Relaxed structures from a DFT study of Fe in place of Ti paired with a vacancy of O at the head-to-tail 90° domain wall on (101) in tetragonal PbTiO3

They can include metastable forms and reference structures, such as a clean host or a free molecule. Learned potentials proposed many of the starting structures, and made any amorphous part.

The defect with the wall at one place (FeO155Pb52Ti51, charge +1, net moment 5 μB), relaxed in r2SCAN+rVV10:
259
Lattice="5.7218 7.7498 0 -5.7218 7.7498 0 3.587 -0.0001 37.0891" pbc="T T T"
O -4.197 5.813 0.398
O 1.528 5.813 0.405
O -4.193 9.688 0.401
O 1.529 9.689 0.401
O -1.319 1.938 0.46
O -1.322 5.813 0.463
O -1.319 9.688 0.46
O -1.321 13.563 0.461
O 0.129 3.876 1.829
O 0.129 7.751 1.829
O 5.851 7.751 1.827
O 0.129 11.626 1.827
Ti -0.057 1.938 2.099
Ti -0.057 5.813 2.1
Ti -0.057 9.688 2.099
Ti -0.058 13.563 2.099
Pb 2.706 3.876 2.233
Pb 2.706 7.75 2.233
Pb -3.016 7.751 2.234
Pb 2.705 11.625 2.234
O 1.48 1.938 3.27
O -1.381 5.813 3.284
O 1.48 5.813 3.271
O 4.34 5.813 3.283
O -1.382 9.688 3.283
O 1.48 9.689 3.27
O 4.34 9.688 3.283
O 1.48 13.563 3.268
O 2.798 3.876 4.687
O -2.923 7.751 4.687
O 2.798 7.751 4.687
O 2.799 11.626 4.687
Ti -3.167 5.813 4.962
Ti 2.554 5.813 4.963
Ti -3.167 9.688 4.963
Ti 2.554 9.688 4.963
Pb -0.422 3.876 5.077
Pb -0.422 7.75 5.077
Pb 5.3 7.75 5.077
Pb -0.422 11.625 5.077
O 1.243 1.938 6.138
O -1.61 5.813 6.132
O 1.243 5.813 6.138
O 4.112 5.813 6.131
O -1.61 9.688 6.132
O 1.243 9.688 6.138
O 4.112 9.688 6.132
O 1.243 13.563 6.137
O -0.3 3.876 7.555
O -0.3 7.75 7.555
O 5.422 7.75 7.554
O -0.3 11.625 7.554
Ti -0.553 1.938 7.82
Ti -0.553 5.813 7.82
Ti -0.553 9.688 7.82
Ti -0.553 13.563 7.82
Pb 2.189 3.875 7.937
Pb -3.533 7.75 7.937
Pb 2.189 7.75 7.937
Pb 2.189 11.625 7.937
O 1.015 1.938 8.991
O -1.861 5.813 9.001
O 1.015 5.813 8.991
O 3.86 5.813 8.999
O -1.862 9.688 9
O 1.015 9.688 8.991
O 3.86 9.688 9
O 1.015 13.563 8.991
O 2.323 3.875 10.415
O -3.398 7.75 10.415
O 2.323 7.751 10.415
O 2.323 11.626 10.415
Ti 2.081 1.938 10.676
Ti 2.081 5.813 10.675
Ti 2.081 9.688 10.676
Ti 2.081 13.563 10.676
Pb -0.907 3.876 10.784
Pb -0.907 7.75 10.784
Pb 4.815 7.751 10.783
Pb -0.907 11.625 10.783
O -2.078 5.813 11.847
O 3.645 5.813 11.843
O -2.077 9.687 11.845
O 3.645 9.688 11.845
O 0.769 1.938 11.863
O 0.768 5.813 11.862
O 0.769 9.688 11.863
O 0.768 13.563 11.863
O -0.751 3.875 13.256
O -0.751 7.75 13.256
O 4.97 7.75 13.254
O -0.751 11.625 13.254
Ti -0.933 5.813 13.528
Ti 4.788 5.813 13.525
Ti -0.935 9.688 13.527
Ti 4.787 9.688 13.527
Pb 1.805 3.874 13.603
Pb -3.918 7.75 13.605
Pb 1.805 7.752 13.603
Pb 1.803 11.626 13.605
O 0.578 1.936 14.671
O -2.288 5.813 14.732
O 0.581 5.813 14.667
O 3.43 5.813 14.722
O -2.291 9.687 14.726
O 0.578 9.689 14.671
O 3.431 9.688 14.726
O 0.579 13.563 14.668
O 1.976 3.874 16.091
O -3.746 7.75 16.095
O 1.976 7.751 16.091
O 1.976 11.626 16.095
Ti 2.167 1.937 16.338
Ti 2.164 5.813 16.331
Ti 2.167 9.689 16.338
Ti 2.17 13.563 16.339
Pb -0.595 3.873 16.461
Pb -0.595 7.754 16.461
Pb 5.127 7.752 16.459
Pb -0.594 11.624 16.459
O 0.628 1.944 17.529
O 0.622 5.813 17.519
O 3.486 5.813 17.529
O -2.236 9.687 17.539
O 0.628 9.682 17.529
O 3.486 9.689 17.539
O 0.626 13.563 17.52
O -2.242 5.813 17.55
O -0.704 3.877 18.942
O -0.704 7.748 18.942
O 5.03 7.756 18.94
O -0.691 11.62 18.941
Ti -0.446 5.813 19.19
Ti 5.292 5.813 19.189
Ti -0.44 9.687 19.199
Ti 5.281 9.689 19.199
Pb 2.538 3.874 19.271
Pb -3.186 7.744 19.305
Pb 2.538 7.752 19.271
Pb 2.535 11.632 19.305
O 3.721 5.813 20.345
O 0.855 1.957 20.398
O -2.002 5.813 20.402
O 0.864 5.813 20.368
O -2.01 9.677 20.377
O 0.856 9.668 20.398
O 3.712 9.698 20.377
O 0.863 13.563 20.385
O 2.413 3.877 21.769
O 2.413 7.748 21.77
O -3.339 7.763 21.825
O 2.383 11.612 21.825
Ti 2.654 1.955 22.028
Ti 2.703 5.813 22.006
Ti 2.654 9.671 22.028
Pb -0.078 3.883 22.147
Pb -0.078 7.743 22.147
Ti 2.657 13.563 22.065
Pb 5.634 7.746 22.185
Pb -0.088 11.63 22.185
O 1.077 1.999 23.248
O 1.132 5.813 23.157
O 3.985 5.813 23.216
O 1.077 9.627 23.248
O -1.771 9.681 23.238
O 3.951 9.695 23.238
O 1.077 13.563 23.226
O -1.813 5.813 23.298
O 5.545 7.748 24.656
O -0.177 11.628 24.656
O -0.318 3.928 24.767
Fe 0.202 5.813 24.786
O -0.318 7.698 24.767
Ti 5.831 5.813 24.935
Pb -2.786 7.893 24.91
Ti 0.018 9.646 24.911
Ti 5.74 9.73 24.911
Pb 2.936 11.483 24.91
Pb 3.038 3.928 25.039
Pb 3.038 7.698 25.039
O 4.159 9.634 26.048
O -1.563 9.742 26.048
O 1.335 1.941 26.093
O 4.251 5.813 26.099
O 1.335 9.685 26.093
O 1.491 13.563 26.063
O 1.385 5.813 26.197
O -2.734 7.684 27.355
O 2.988 11.692 27.355
O 2.896 3.859 27.525
O 2.896 7.767 27.525
Ti 3.082 1.912 27.736
Ti 3.082 9.714 27.736
Pb 0.337 3.94 27.847
Ti 3.082 5.813 27.761
Pb 0.337 7.686 27.847
Ti 2.896 13.563 27.834
Pb 5.927 7.83 27.906
Pb 0.205 11.546 27.906
O -1.297 5.813 28.78
O 1.562 1.857 28.917
O 4.417 5.813 28.939
O -1.292 9.69 28.893
O 4.43 9.686 28.893
O 1.562 9.769 28.917
O 1.558 5.813 28.962
O 1.54 13.563 28.995
O 0.249 3.869 30.337
O 5.916 7.745 30.346
O 0.25 7.757 30.337
O 0.195 11.631 30.346
Ti 0.487 5.813 30.632
Ti 0.475 9.684 30.619
Ti 6.197 9.693 30.619
Ti 6.139 5.813 30.678
Pb 3.426 3.865 30.756
Pb -2.265 7.757 30.76
Pb 3.426 7.761 30.756
Pb 3.457 11.619 30.759
O 1.788 1.929 31.791
O -1.098 5.813 31.756
O 1.781 5.813 31.82
O 4.609 5.813 31.807
O -1.088 9.68 31.777
O 1.788 9.698 31.791
O 4.634 9.696 31.777
O 1.757 13.563 31.82
O 3.348 3.872 33.22
O -2.372 7.749 33.203
O 3.348 7.754 33.22
O 3.35 11.628 33.203
Ti 3.586 1.94 33.499
Ti 3.573 5.813 33.518
Ti 3.586 9.687 33.499
Ti 3.579 13.563 33.494
Pb 0.838 3.872 33.625
Pb 0.838 7.755 33.625
Pb 6.567 7.753 33.623
Pb 0.845 11.624 33.623
O 2.039 1.932 34.658
O -0.808 5.813 34.652
O 2.033 5.813 34.667
O 4.909 5.813 34.674
O -0.807 9.685 34.663
O 2.039 9.694 34.658
O 4.914 9.692 34.663
O 2.042 13.563 34.662
O 0.729 3.875 36.07
O 0.729 7.751 36.07
O 6.449 7.751 36.074
O 0.727 11.626 36.074
Ti 0.9 5.813 36.369
Ti 6.62 5.813 36.367
Ti 0.9 9.688 36.367
Ti 6.622 9.688 36.367
Pb 3.869 3.874 36.46
Pb -1.855 7.75 36.458
Pb 3.869 7.752 36.46
Pb 3.866 11.626 36.458

The defect with the wall at one place (FeO155Pb52Ti51, charge +1, net moment 5 μB), relaxed in r2SCAN+rVV10:
259
Lattice="5.7218 7.7498 0 -5.7218 7.7498 0 2.1353 -0.0001 37.0891" pbc="T T T"
O 1.098 1.938 0.404
O 1.098 5.813 0.405
O 1.097 9.688 0.404
O 1.099 13.563 0.407
O -1.753 5.813 0.459
O 3.969 5.813 0.46
O -1.754 9.688 0.46
O 3.968 9.688 0.46
O -0.297 3.876 1.826
O -0.297 7.75 1.826
O 5.424 7.751 1.829
O -0.298 11.625 1.829
Ti -0.493 1.94 2.069
Ti -0.49 5.813 2.069
Ti -0.493 9.687 2.069
Ti -0.49 13.563 2.071
Pb 2.266 3.876 2.186
Pb -3.456 7.745 2.19
Pb 2.266 7.75 2.186
Pb 2.266 11.631 2.19
O 1.053 1.939 3.256
O -1.808 5.813 3.27
O 1.054 5.813 3.258
O 3.915 5.813 3.273
O -1.808 9.687 3.273
O 1.053 9.687 3.256
O 3.913 9.689 3.273
O 1.052 13.563 3.262
O 2.386 3.876 4.671
O -3.344 7.75 4.675
O 2.386 7.75 4.671
O 2.378 11.626 4.675
Ti -3.595 5.813 4.938
Ti 2.136 5.813 4.921
Ti -3.592 9.686 4.916
Ti 2.13 9.69 4.916
Pb -0.859 3.885 5.02
Pb -0.859 7.741 5.02
Pb 4.871 7.754 5.008
Pb -0.851 11.621 5.008
O 0.832 1.948 6.116
O -2.024 5.813 6.101
O 0.836 5.813 6.118
O 3.709 5.813 6.103
O -2.027 9.695 6.107
O 0.832 9.678 6.116
O 3.694 9.681 6.107
O 0.817 13.563 6.129
O -0.7 3.866 7.521
O 5.023 7.742 7.518
O -0.7 7.76 7.521
O -0.698 11.634 7.518
Ti -0.921 13.563 7.741
Ti -0.962 1.924 7.762
Pb 1.744 3.827 7.836
Ti -0.938 5.813 7.789
Pb 1.744 7.8 7.836
Ti -0.962 9.702 7.762
Pb -3.921 7.746 7.89
Pb 1.801 11.63 7.89
O 0.619 1.92 8.947
O 0.619 9.706 8.947
O -2.259 5.813 8.961
O 0.6 5.813 8.958
O 3.468 5.813 8.96
O -2.247 9.68 8.973
O 3.475 9.696 8.973
O 0.619 13.563 8.951
Fe 2.041 5.813 10.295
O 1.915 3.864 10.398
O -3.752 7.745 10.365
O 1.915 7.762 10.398
O 1.97 11.631 10.364
Ti 1.677 1.975 10.619
Ti 1.677 9.652 10.619
Ti 1.704 13.563 10.623
Pb -1.343 3.838 10.711
Pb -1.343 7.788 10.711
Pb 4.476 7.792 10.793
Pb -1.246 11.584 10.793
O 0.373 1.915 11.811
O -2.415 5.813 11.806
O 3.248 5.813 11.823
O -2.451 9.661 11.789
O 0.373 9.711 11.811
O 3.271 9.715 11.789
O 0.401 13.563 11.81
O -1.149 3.916 13.206
O -1.149 7.71 13.206
O 4.542 7.767 13.238
O -1.18 11.609 13.238
Ti 4.261 5.813 13.488
Ti -1.425 9.659 13.489
Ti 4.296 9.717 13.489
Ti -1.513 5.813 13.565
Pb -4.443 7.753 13.623
Pb 1.278 11.623 13.623
Pb 1.342 3.836 13.651
Pb 1.342 7.791 13.651
O 0.136 5.813 14.595
O -2.747 9.679 14.649
O 2.975 9.697 14.649
O 0.138 1.963 14.651
O -2.803 5.813 14.735
O 2.966 5.813 14.679
O 0.138 9.663 14.651
O 0.114 13.563 14.666
O 1.422 3.875 16.057
O -4.333 7.759 16.102
O 1.422 7.751 16.057
O 1.389 11.617 16.102
Ti 1.171 5.813 16.338
Ti 1.161 1.931 16.378
Ti 1.161 9.695 16.378
Ti 1.15 13.563 16.364
Pb -1.819 3.87 16.521
Pb 3.914 7.744 16.494
Pb -1.819 7.756 16.521
Pb -1.808 11.632 16.494
O -0.164 1.953 17.534
O -3.017 5.813 17.545
O -0.157 5.813 17.492
O 2.71 5.813 17.524
O -3.008 9.695 17.532
O -0.164 9.673 17.534
O 2.714 9.681 17.532
O -0.171 13.563 17.534
O -1.717 3.876 18.958
O -1.717 7.75 18.958
O 4.01 7.751 18.956
O -1.711 11.625 18.956
Ti -1.962 5.813 19.243
Ti 3.773 5.813 19.233
Ti -1.949 9.692 19.243
Ti 3.773 9.684 19.243
Pb 0.79 3.881 19.357
Pb 0.79 7.746 19.357
Pb 6.51 7.748 19.358
Pb 0.788 11.629 19.358
O 2.448 1.941 20.411
O -0.395 5.813 20.387
O 2.45 5.813 20.404
O 5.325 5.813 20.394
O -0.397 9.687 20.395
O 2.448 9.685 20.411
O 5.325 9.689 20.395
O 2.444 13.563 20.419
O 0.918 3.877 21.805
O 0.918 7.75 21.805
O 6.64 7.751 21.808
O 0.918 11.625 21.808
Ti 0.748 1.939 22.099
Ti 0.746 5.813 22.098
Ti 0.748 9.688 22.099
Ti 0.749 13.563 22.1
Pb 3.498 3.878 22.192
Pb 3.498 7.748 22.192
Pb -2.224 7.753 22.195
Pb 3.498 11.623 22.194
O 2.255 1.94 23.228
O 2.253 5.813 23.226
O 2.255 9.687 23.228
O 2.253 13.563 23.231
O -0.619 5.813 23.282
O 5.104 5.813 23.285
O -0.617 9.687 23.285
O 5.105 9.689 23.285
O 3.66 3.876 24.653
O -2.062 7.751 24.653
O 3.66 7.75 24.653
O 3.659 11.625 24.653
Ti -1.877 5.813 24.922
Ti 3.846 5.813 24.922
Ti -1.876 9.689 24.922
Ti 3.846 9.687 24.922
Pb 1.08 3.876 25.055
Pb 1.08 7.75 25.055
Pb 6.802 7.751 25.055
Pb 1.08 11.625 25.055
O 2.311 1.939 26.095
O -0.55 5.813 26.105
O 2.311 5.813 26.094
O 5.172 5.813 26.106
O -0.55 9.688 26.106
O 2.311 9.688 26.095
O 5.172 9.688 26.106
O 2.311 13.563 26.096
O 0.995 3.876 27.512
O 0.995 7.75 27.512
O 6.717 7.751 27.513
O 0.996 11.626 27.513
Ti 1.243 1.938 27.786
Ti 1.243 5.813 27.785
Ti 1.243 9.688 27.786
Ti 1.243 13.563 27.786
Pb 4.219 3.875 27.899
Pb -1.502 7.75 27.898
Pb 4.219 7.751 27.899
Pb 4.219 11.626 27.898
O 2.553 1.938 28.962
O -0.315 5.813 28.955
O 2.553 5.813 28.962
O 5.407 5.813 28.956
O -0.315 9.688 28.956
O 2.554 9.688 28.962
O 5.407 9.688 28.956
O 2.553 13.563 28.963
O 4.102 3.876 30.381
O -1.62 7.75 30.381
O 4.102 7.75 30.381
O 4.102 11.625 30.381
Ti -1.364 5.813 30.643
Ti 4.358 5.813 30.644
Ti -1.364 9.688 30.643
Ti 4.358 9.688 30.643
Pb 1.616 3.875 30.759
Pb 1.617 7.751 30.759
Pb 7.338 7.75 30.759
Pb 1.617 11.626 30.759
O 2.79 1.938 31.816
O -0.055 5.813 31.824
O 2.79 5.813 31.816
O 5.666 5.813 31.824
O -0.056 9.688 31.824
O 2.79 9.688 31.816
O 5.666 9.688 31.824
O 2.79 13.563 31.816
O 1.484 3.876 33.241
O 1.484 7.75 33.241
O 7.206 7.75 33.242
O 1.484 11.625 33.242
Ti 1.729 1.938 33.5
Ti 1.729 5.813 33.499
Ti 1.729 9.688 33.5
Ti 1.729 13.563 33.5
Pb 4.717 3.875 33.605
Pb -1.005 7.751 33.605
Pb 4.717 7.75 33.605
Pb 4.717 11.625 33.605
O 3.042 1.938 34.688
O 0.164 5.813 34.669
O 3.041 5.813 34.688
O 5.886 5.813 34.67
O 0.165 9.688 34.669
O 3.042 9.688 34.688
O 5.886 9.688 34.669
O 3.041 13.563 34.689
O 4.563 3.875 36.08
O -1.159 7.75 36.08
O 4.563 7.75 36.08
O 4.563 11.625 36.08
Ti -0.977 5.813 36.349
Ti 4.745 5.813 36.349
Ti -0.978 9.687 36.349
Ti 4.744 9.688 36.349
Pb 2.004 3.876 36.424
Pb 2.004 7.75 36.424
Pb 7.725 7.75 36.426
Pb 2.003 11.625 36.426

The defect with the wall at one place (FeO155Pb52Ti51, charge +1, net moment 5 μB), relaxed in r2SCAN+rVV10:
259
Lattice="5.7218 7.7498 0 -5.7218 7.7498 0 3.587 -0.0001 37.0891" pbc="T T T"
O -4.185 5.813 0.418
O 1.537 5.814 0.417
O -4.184 9.689 0.417
O 1.538 9.688 0.418
O -1.313 1.939 0.476
O -1.314 5.813 0.476
O -1.313 9.688 0.476
O -1.314 13.563 0.476
O 0.135 3.876 1.843
O 0.134 7.751 1.843
O 5.857 7.751 1.843
O 0.135 11.626 1.843
Ti -0.054 1.938 2.104
Ti -0.054 5.813 2.104
Ti -0.054 9.688 2.104
Ti -0.053 13.563 2.103
Pb 2.71 3.876 2.232
Pb -3.012 7.751 2.232
Pb 2.71 7.75 2.232
Pb 2.71 11.625 2.232
O 1.484 1.939 3.28
O -1.377 5.813 3.294
O 1.484 5.814 3.281
O 4.346 5.813 3.294
O -1.377 9.689 3.294
O 1.484 9.688 3.28
O 4.345 9.688 3.294
O 1.485 13.563 3.28
O 2.803 3.876 4.698
O -2.919 7.751 4.698
O 2.803 7.75 4.698
O 2.803 11.625 4.698
Ti -3.168 5.813 4.962
Ti 2.553 5.813 4.964
Ti -3.168 9.689 4.963
Ti 2.553 9.688 4.963
Pb -0.424 3.875 5.071
Pb -0.425 7.751 5.071
Pb 5.297 7.75 5.07
Pb -0.424 11.626 5.07
O 1.245 1.939 6.145
O -1.607 5.813 6.137
O 1.245 5.813 6.146
O 4.114 5.813 6.139
O -1.607 9.688 6.138
O 1.245 9.688 6.145
O 4.115 9.688 6.138
O 1.245 13.563 6.142
O -0.297 3.876 7.562
O -0.297 7.751 7.562
O 5.427 7.751 7.561
O -0.295 11.626 7.561
Ti -0.553 1.937 7.816
Ti -0.553 5.813 7.816
Ti -0.553 9.689 7.816
Ti -0.553 13.563 7.816
Pb 2.186 3.877 7.928
Pb 2.186 7.749 7.928
Pb -3.534 7.753 7.923
Pb 2.188 11.624 7.923
O 1.018 1.94 8.993
O -1.861 5.813 8.999
O 1.018 5.813 8.995
O 3.866 5.813 9.005
O -1.858 9.691 9.002
O 1.019 9.687 8.993
O 3.863 9.685 9.002
O 1.022 13.563 8.986
O 2.329 3.877 10.418
O 2.329 7.749 10.418
O -3.388 7.753 10.413
O 2.334 11.623 10.413
Ti 2.088 1.94 10.667
Ti 2.084 5.813 10.672
Ti 2.088 9.686 10.667
Ti 2.093 13.563 10.657
Pb -0.901 3.87 10.764
Pb 4.818 7.747 10.77
Pb -0.901 7.756 10.764
Pb -0.904 11.629 10.77
O -2.061 5.813 11.83
O -2.066 9.69 11.843
O 3.655 9.686 11.843
O 0.78 13.563 11.848
O 0.78 1.934 11.863
O 0.771 5.813 11.864
O 3.647 5.813 11.85
O 0.78 9.692 11.863
O -0.731 3.87 13.246
O -0.731 7.756 13.246
O 4.984 7.748 13.251
O -0.737 11.628 13.251
Ti -0.897 5.813 13.495
Ti 4.801 5.813 13.52
Ti -0.918 9.689 13.514
Ti 4.804 9.687 13.514
Pb 1.82 3.875 13.601
Pb -3.902 7.747 13.56
Pb 1.82 7.751 13.601
Pb 1.819 11.629 13.56
O 0.604 13.563 14.636
O 0.595 1.926 14.668
O -2.266 5.813 14.689
O 0.598 5.813 14.654
O -2.274 9.705 14.719
O 0.595 9.7 14.668
O 3.448 9.671 14.719
O 3.461 5.813 14.751
O 1.972 3.867 16.103
O -3.712 7.751 16.052
O 1.972 7.759 16.103
O 2.009 11.625 16.052
Ti 2.17 1.917 16.305
Ti 2.18 5.813 16.345
Ti 2.17 9.709 16.305
Ti 2.229 13.563 16.274
Pb 5.134 7.753 16.438
Pb -0.588 11.622 16.438
Pb -0.586 3.883 16.468
Pb -0.586 7.742 16.468
O 0.676 13.563 17.433
O 0.624 1.883 17.525
O -2.205 5.813 17.504
O 0.622 5.813 17.506
O -2.237 9.698 17.527
O 0.625 9.742 17.525
O 3.485 9.677 17.527
O 3.443 5.812 17.595
O -0.657 3.879 18.924
O -0.657 7.746 18.924
Fe 5.435 5.813 19.045
O 4.93 7.706 19.025
O -0.791 11.669 19.025
Pb 2.445 3.73 19.18
Ti -0.383 5.812 19.211
Pb 2.445 7.895 19.18
Ti 5.249 9.648 19.188
Ti -0.473 9.727 19.188
Pb -3.177 7.696 19.309
Pb 2.544 11.679 19.309
O 0.998 5.812 20.342
O -2.042 9.633 20.329
O 3.68 9.742 20.329
O 0.85 1.937 20.366
O -1.957 5.813 20.375
O 0.85 9.688 20.366
O 0.888 13.562 20.465
O 2.493 3.939 21.631
O 2.494 7.686 21.631
O -3.32 7.765 21.797
O 2.401 11.609 21.797
Ti 2.584 1.964 22.011
Ti 2.584 9.661 22.011
Ti 2.586 13.562 22.036
Ti 2.397 5.812 22.107
Pb 5.559 7.683 22.123
Pb -0.162 11.692 22.123
Pb -0.296 3.794 22.183
Pb -0.296 7.831 22.183
O 3.928 5.812 23.05
O 1.064 2.016 23.192
O -1.804 5.812 23.215
O 1.064 9.609 23.192
O -1.792 9.684 23.171
O 3.93 9.691 23.171
O 1.061 13.562 23.235
O 1.043 5.812 23.272
O -0.304 3.88 24.622
O -0.304 7.745 24.622
O 5.471 7.756 24.61
O -0.251 11.619 24.61
Ti 5.71 5.813 24.908
Ti -0.024 9.693 24.895
Ti 5.698 9.682 24.895
Pb 2.955 3.868 25.038
Ti -0.081 5.812 24.954
Pb -2.796 7.761 25.035
Pb 2.955 7.757 25.038
Pb 2.926 11.614 25.035
O 4.124 5.812 26.032
O 1.286 1.946 26.068
O -1.611 5.812 26.084
O 1.254 5.813 26.099
O -1.587 9.696 26.054
O 1.286 9.679 26.068
O 4.135 9.679 26.054
O 1.278 13.562 26.097
O 2.849 3.877 27.482
O 2.849 7.748 27.482
O -2.873 7.754 27.499
O 2.849 11.621 27.499
Ti 3.101 1.936 27.776
Ti 3.093 5.813 27.77
Ti 3.101 9.689 27.776
Ti 3.088 13.563 27.795
Pb 0.354 3.874 27.911
Pb 0.354 7.752 27.911
Pb 6.069 7.754 27.914
Pb 0.347 11.622 27.914
O 1.548 1.944 28.941
O 1.55 5.813 28.945
O 4.417 5.813 28.927
O -1.304 9.692 28.94
O 1.548 9.682 28.941
O 4.418 9.683 28.94
O 1.541 13.563 28.949
O -1.309 5.813 28.951
O 0.256 3.876 30.373
O 0.255 7.751 30.373
O 5.979 7.751 30.37
O 0.257 11.625 30.37
Ti 0.509 5.813 30.652
Ti 6.23 5.813 30.657
Ti 0.51 9.688 30.651
Ti 6.232 9.689 30.651
Pb 3.485 3.875 30.775
Pb -2.234 7.751 30.778
Pb 3.485 7.752 30.775
Pb 3.488 11.625 30.778
O 1.826 1.939 31.819
O -1.052 5.813 31.815
O 1.824 5.813 31.82
O 4.668 5.813 31.81
O -1.051 9.689 31.812
O 1.826 9.687 31.819
O 4.67 9.687 31.812
O 1.824 13.563 31.823
O 3.375 3.876 33.239
O -2.346 7.751 33.242
O 3.375 7.75 33.239
O 3.376 11.625 33.242
Ti 3.614 1.939 33.517
Ti 3.613 5.813 33.517
Ti 3.614 9.688 33.517
Ti 3.614 13.563 33.518
Pb 0.876 3.876 33.632
Pb 0.876 7.751 33.632
Pb 6.598 7.751 33.634
Pb 0.876 11.625 33.634
O 2.058 1.939 34.678
O -0.787 5.813 34.693
O 2.058 5.813 34.678
O 4.934 5.814 34.691
O -0.787 9.689 34.692
O 2.058 9.688 34.678
O 4.935 9.688 34.692
O 2.058 13.563 34.679
O 0.737 3.876 36.09
O 0.737 7.751 36.09
O 6.459 7.751 36.089
O 0.738 11.626 36.089
Ti 0.911 5.813 36.375
Ti 6.634 5.813 36.374
Ti 0.912 9.688 36.374
Ti 6.633 9.688 36.374
Pb 3.887 3.876 36.463
Pb -1.835 7.751 36.462
Pb 3.886 7.75 36.463
Pb 3.886 11.625 36.462
